Relaxed surfaces of Mn5O8 (C2/m)

Miller indices refer to the conventional cell with roughly a = 10.3 Å, b = 5.7 Å, c = 4.9 Å, beta = 109.4°. A slab's termination, or an adsorbate's site, needn't be the most stable one. Unless it was free, the lattice is the bulk crystal's, which may come from another functional.

A (100) slab with CO added as an adsorbate (CMn20O33), relaxed in r2SCAN+U with the first 16 atoms held:
54
Lattice="4.876 5.7313 0 -4.876 5.7313 0 0 0 23.4531" pbc="T T F"
Mn 2.436 2.866 6.394
Mn 2.434 8.598 6.394
O -0.572 2.865 6.908
O -0.568 8.598 6.904
O -3.315 4.462 6.99
O 1.561 4.458 6.996
O -0.841 5.731 7.043
O 4.032 5.731 7.044
O -3.316 7.004 6.992
O 1.562 7.002 6.993
Mn 0.014 1.461 8.002
Mn 0.012 4.273 8.003
Mn -2.429 5.732 8.035
Mn 2.448 5.731 8.038
Mn 0.013 7.191 8.001
Mn 0.013 10.003 8.001
O 0.685 2.866 9.029
O -4.093 5.732 9.035
O 0.781 5.732 9.034
O 0.686 8.597 9.027
O -1.544 4.42 9.085
O 3.334 4.419 9.089
O -1.543 7.044 9.084
O 3.333 7.043 9.09
Mn 2.416 2.867 10.18
Mn 2.415 8.596 10.18
Mn -0.717 5.733 10.767
Mn 4.162 5.733 10.757
O -1.643 4.164 11.833
O -1.642 7.301 11.835
O 0.917 2.869 11.907
O 3.252 4.186 11.867
O -3.871 5.733 11.931
O 1.038 5.734 11.885
O 3.249 7.278 11.868
O 0.916 8.596 11.91
Mn -0.748 2.874 12.904
Mn -3.177 4.325 12.942
Mn 1.68 4.333 12.931
Mn -3.178 7.142 12.941
Mn 1.678 7.132 12.934
Mn -0.748 8.591 12.906
O -2.335 2.863 13.899
O 0.108 4.189 13.91
O 0.106 7.276 13.918
O -2.337 8.605 13.898
O 0.155 1.619 13.965
O -2.549 5.735 14.011
O 2.259 5.732 14.038
O 0.156 9.847 13.965
Mn 4.146 5.733 14.477
Mn -0.727 5.735 14.726
C -0.411 5.356 16.814
O -0.137 5.009 17.851
